Relaxed surfaces of BaBeGeO4 (P63)

Miller indices refer to the conventional cell with roughly a = 8.9 Å, c = 8.6 Å. A slab's termination, or an adsorbate's site, needn't be the most stable one. Unless it was free, the lattice is the bulk crystal's, which may come from another functional.

A (0001) slab (12 Ba, 12 Be, 12 Ge and 48 O atoms), relaxed in r2SCAN with the first 42 atoms held:
84
Lattice="8.7414 0 0 -4.3707 7.5703 0 0 0 31.7122" pbc="T T F"
Ba 0 0 12.276
O 2.914 0 12.346
O -1.457 2.523 12.346
Ba 4.371 2.523 12.276
Ba 0 5.047 12.276
O 2.914 5.047 12.346
Ge 2.914 0 14.101
Ge -1.457 2.523 14.101
Ge 2.914 5.047 14.101
O 4.435 0.708 14.587
O 7.137 0.852 14.587
O 1.54 0.964 14.587
O 0.065 3.231 14.587
O 2.766 3.375 14.587
O 5.911 3.487 14.587
O 4.435 5.755 14.587
O -1.605 5.899 14.587
O 1.54 6.011 14.587
Be 5.828 0 15.061
Be 1.457 2.523 15.061
Be -2.914 5.047 15.061
Ba 0 0 16.651
O 5.828 0 16.722
O 1.457 2.523 16.722
Ba 4.371 2.523 16.651
O -2.914 5.047 16.722
Ba 0 5.047 16.651
Ge 5.828 0 18.476
Ge 1.457 2.523 18.476
Ge -2.914 5.047 18.476
O 2.831 1.56 18.963
O 5.975 1.672 18.963
O -0.065 1.816 18.963
O -1.54 4.083 18.963
O 1.605 4.195 18.963
O 4.306 4.339 18.963
O 2.831 6.607 18.963
O -2.766 6.718 18.963
O -0.065 6.862 18.963
Be 2.914 0 19.437
Be -1.457 2.523 19.437
Be 2.914 5.047 19.437
O 5.828 0 7.915
O 1.457 2.523 7.915
O -2.914 5.047 7.915
Ba 0 0 8.099
Ba 4.371 2.523 8.099
Ba 0 5.047 8.099
Ge 5.828 0 9.675
Ge 1.457 2.523 9.675
Ge -2.914 5.047 9.675
O 2.844 1.56 10.164
O 5.968 1.683 10.164
O -0.071 1.803 10.164
O -1.526 4.084 10.164
O 1.597 4.207 10.164
O 4.3 4.327 10.164
O 2.844 6.607 10.164
O -2.774 6.73 10.164
O -0.071 6.85 10.164
Be 2.914 0 10.723
Be -1.457 2.523 10.723
Be 2.914 5.047 10.723
Ba 0 0 21.142
O 2.914 0 21.073
O -1.457 2.523 21.073
Ba 4.371 2.523 21.142
Ba 0 5.047 21.142
O 2.914 5.047 21.073
Ge 2.914 0 22.862
Ge -1.457 2.523 22.862
Ge 2.914 5.047 22.862
O 4.463 0.68 23.232
O 7.099 0.841 23.232
O 1.55 1.002 23.232
O 0.093 3.204 23.232
O 2.728 3.365 23.232
O 5.921 3.525 23.232
O 4.463 5.727 23.232
O -1.643 5.888 23.232
O 1.55 6.049 23.232
Be 5.828 0 23.385
Be 1.457 2.523 23.385
Be -2.914 5.047 23.385

A (11-20) slab (18 Ba, 18 Be, 18 Ge and 72 O atoms), relaxed in r2SCAN:
126
Lattice="8.7511 0 0 0 15.1405 0 0 0 28.9121" pbc="T T F"
O 3.545 2.946 7.777
O 3.545 7.993 7.777
O 3.545 13.04 7.777
Ba 2.288 0.01 8.002
Ba 2.288 5.057 8.002
Ba 2.288 10.103 8.002
Ge 3.666 2.415 9.416
O 0.168 4.151 9.43
Ge 3.666 7.461 9.416
O 0.168 9.198 9.43
Ge 3.666 12.508 9.416
O 0.168 14.245 9.43
O 4.292 0.792 9.515
O 4.292 5.839 9.515
O 4.292 10.886 9.515
O 1.899 2.104 9.749
O 1.899 7.151 9.749
O 1.899 12.197 9.749
Be 0.475 2.668 9.794
Be 0.475 7.715 9.794
Be 0.475 12.761 9.794
O 8.218 1.749 10.475
O 8.218 6.796 10.475
O 8.218 11.843 10.475
Ge 8.094 0.011 10.715
O 4.142 3.452 10.729
Ge 8.094 5.058 10.715
O 4.142 8.499 10.729
Ge 8.094 10.104 10.715
O 4.142 13.546 10.729
Be 4.769 4.963 10.778
Be 4.769 10.01 10.778
Be 4.769 15.057 10.778
O 6.395 4.808 10.977
O 6.395 9.854 10.977
O 6.395 14.901 10.977
O 4.259 0.65 12.221
O 0.089 4.456 12.189
O 4.259 5.697 12.221
O 0.089 9.503 12.189
O 4.259 10.744 12.221
O 0.089 14.549 12.189
Ba 6.271 2.457 12.259
Ba 6.271 7.504 12.259
Ba 6.271 12.55 12.259
Ba 2.039 2.518 12.453
Ba 2.039 7.564 12.453
Ba 2.039 12.611 12.453
Be 0.399 0.027 13.656
Be 0.399 5.074 13.656
Be 0.399 10.121 13.656
O 2.045 0.028 13.826
O 8.66 1.576 13.768
Ge 3.796 5.036 13.768
O 2.045 5.074 13.826
O 8.66 6.623 13.768
O 2.045 10.121 13.826
Ge 3.796 10.083 13.768
O 8.66 11.67 13.768
Ge 3.796 15.129 13.768
O 4.228 3.355 13.97
O 4.228 8.402 13.97
O 4.228 13.449 13.97
O 8.603 4.215 14.942
O 8.603 9.262 14.942
O 8.603 14.309 14.942
O 4.284 0.947 15.144
O 6.421 2.496 15.086
Ge 8.171 2.535 15.144
O 4.284 5.994 15.144
O 6.421 7.543 15.086
Ge 8.171 7.581 15.144
O 4.284 11.041 15.144
O 6.421 12.589 15.086
Ge 8.171 12.628 15.144
Be 4.774 2.496 15.256
Be 4.774 7.543 15.256
Be 4.774 12.59 15.256
Ba 6.414 0.006 16.459
Ba 6.414 5.053 16.459
Ba 6.414 10.1 16.459
Ba 1.895 0.067 16.653
O 8.635 1.873 16.691
O 4.465 3.115 16.723
Ba 1.895 5.113 16.653
O 8.635 6.92 16.691
O 4.465 8.161 16.723
Ba 1.895 10.16 16.653
O 8.635 11.967 16.691
O 4.465 13.208 16.723
O 2.019 2.763 17.935
O 2.019 7.809 17.935
O 2.019 12.856 17.935
Be 0.393 2.607 18.134
Be 0.393 7.654 18.134
Be 0.393 12.701 18.134
Ge 3.718 2.513 18.197
O 8.517 4.118 18.183
Ge 3.718 7.56 18.197
O 8.517 9.165 18.183
Ge 3.718 12.606 18.197
O 8.517 14.212 18.183
O 3.842 0.774 18.438
O 3.842 5.821 18.438
O 3.842 10.868 18.438
Be 4.851 4.903 19.118
Be 4.851 9.949 19.118
Be 4.851 14.996 19.118
O 6.274 0.42 19.163
O 6.274 5.467 19.163
O 6.274 10.513 19.163
O 8.668 1.731 19.397
O 8.668 6.778 19.397
O 8.668 11.825 19.397
Ge 8.042 0.109 19.496
O 4.543 3.419 19.482
Ge 8.042 5.156 19.496
O 4.543 8.466 19.482
Ge 8.042 10.203 19.496
O 4.543 13.513 19.482
Ba 6.664 2.514 20.911
Ba 6.664 7.561 20.911
Ba 6.664 12.607 20.911
O 7.921 4.624 21.135
O 7.921 9.671 21.135
O 7.921 14.718 21.135

A (11-21) slab (18 Ba, 18 Be, 18 Ge and 72 O atoms), relaxed in r2SCAN with the first 42 atoms held:
126
Lattice="12.3691 0 0 3.1026 11.9736 0 0 0 27.0109" pbc="T T F"
O 12.387 1.233 11.81
O 9.298 5.224 11.81
O 6.209 9.215 11.81
Be 11.738 2.703 12.096
Be 8.649 6.694 12.096
Be 5.56 10.685 12.096
Ba 7.708 2.775 12.155
Ba 4.619 6.766 12.155
Ba 13.9 10.757 12.155
O 6.294 0.461 12.611
O 3.205 4.453 12.611
O 12.485 8.444 12.611
Be 4.524 3.501 12.748
Be 13.804 7.492 12.748
Be 10.715 11.484 12.748
O 12.913 3.612 12.838
O 9.824 7.603 12.838
O 6.735 11.594 12.838
O 10.478 2.622 13.13
O 7.389 6.613 13.13
O 4.3 10.605 13.13
O 8.788 0.419 13.49
O 5.699 4.41 13.49
O 2.61 8.402 13.49
Ge 4.874 0.581 13.622
Ge 1.785 4.573 13.622
Ge 11.066 8.564 13.622
O 4.248 2.21 13.707
O 13.528 6.201 13.707
O 10.439 10.193 13.707
Ba 1.524 1.179 14.11
Ba 10.804 5.17 14.11
Ba 7.715 9.162 14.11
Ge 10.029 1.38 14.274
Ge 6.94 5.371 14.274
Ge 3.851 9.362 14.274
O 11.344 0.284 14.623
O 8.255 4.275 14.623
O 5.167 8.267 14.623
O 2.025 3.863 15.201
O 11.306 7.854 15.201
O 8.217 11.846 15.201
O 3.056 0.48 8.052
O 12.336 4.471 8.052
O 9.247 8.462 8.052
Ba 11.26 2.357 8.205
Ba 8.171 6.348 8.205
Ba 5.082 10.34 8.205
Be 2.677 1.818 8.543
Be 11.958 5.809 8.543
Be 8.869 9.801 8.543
O 6.454 3.97 8.783
O 3.365 7.961 8.783
O 12.646 11.953 8.783
O 3.623 3.011 8.879
O 12.903 7.002 8.879
O 9.815 10.993 8.879
Be 7.606 3.022 9.132
Be 4.518 7.013 9.132
Be 13.798 11.004 9.132
O 8.99 3.711 9.287
O 5.901 7.702 9.287
O 15.181 11.693 9.287
O 1.305 1.969 9.37
O 10.586 5.96 9.37
O 7.497 9.951 9.37
Ge 4.911 3.929 9.608
Ge 14.191 7.92 9.608
Ge 11.102 11.912 9.608
O 7.374 1.592 9.662
O 4.286 5.583 9.662
O 13.566 9.574 9.662
Ba 4.696 0.484 10.216
Ba 1.607 4.476 10.216
Ba 10.887 8.467 10.216
Ge 0.803 0.626 10.385
Ge 10.083 4.618 10.385
Ge 6.994 8.609 10.385
O 11.336 3.456 10.7
O 8.247 7.447 10.7
O 5.159 11.438 10.7
O 5.124 3.201 11.194
O 2.036 7.192 11.194
O 11.316 11.183 11.194
O 9.103 1.952 15.666
O 6.014 5.943 15.666
O 2.925 9.934 15.666
Be 8.88 3.557 15.981
Be 5.791 7.548 15.981
Be 15.071 11.539 15.981
Ba 4.864 3.328 16.15
Ba 14.144 7.32 16.15
Ba 11.055 11.311 16.15
O 1.048 0.143 16.291
O 10.328 4.134 16.291
O 7.239 8.125 16.291
Be 4.378 0.013 16.593
Be 1.289 4.004 16.593
Be 10.569 7.996 16.593
O 3.463 1.25 16.817
O 12.744 5.241 16.817
O 9.655 9.232 16.817
O 6.418 1.267 17.249
O 7.825 3.728 17.245
O 3.329 5.258 17.249
O 4.736 7.719 17.245
O 12.609 9.249 17.249
O 14.017 11.71 17.245
O 1.095 2.743 17.436
O 10.375 6.734 17.436
O 7.286 10.725 17.436
Ge 1.845 1.144 17.51
Ge 11.125 5.135 17.51
Ge 8.036 9.126 17.51
Ge 7.741 2.125 17.876
Ge 4.652 6.116 17.876
Ge 13.932 10.107 17.876
Ba 11.349 1.936 18.933
Ba 8.26 5.928 18.933
Ba 5.171 9.919 18.933
O 1.503 0.465 19.048
O 8.818 1.488 18.984
O 10.783 4.456 19.048
O 5.729 5.479 18.984
O 7.694 8.447 19.048
O 2.641 9.47 18.984
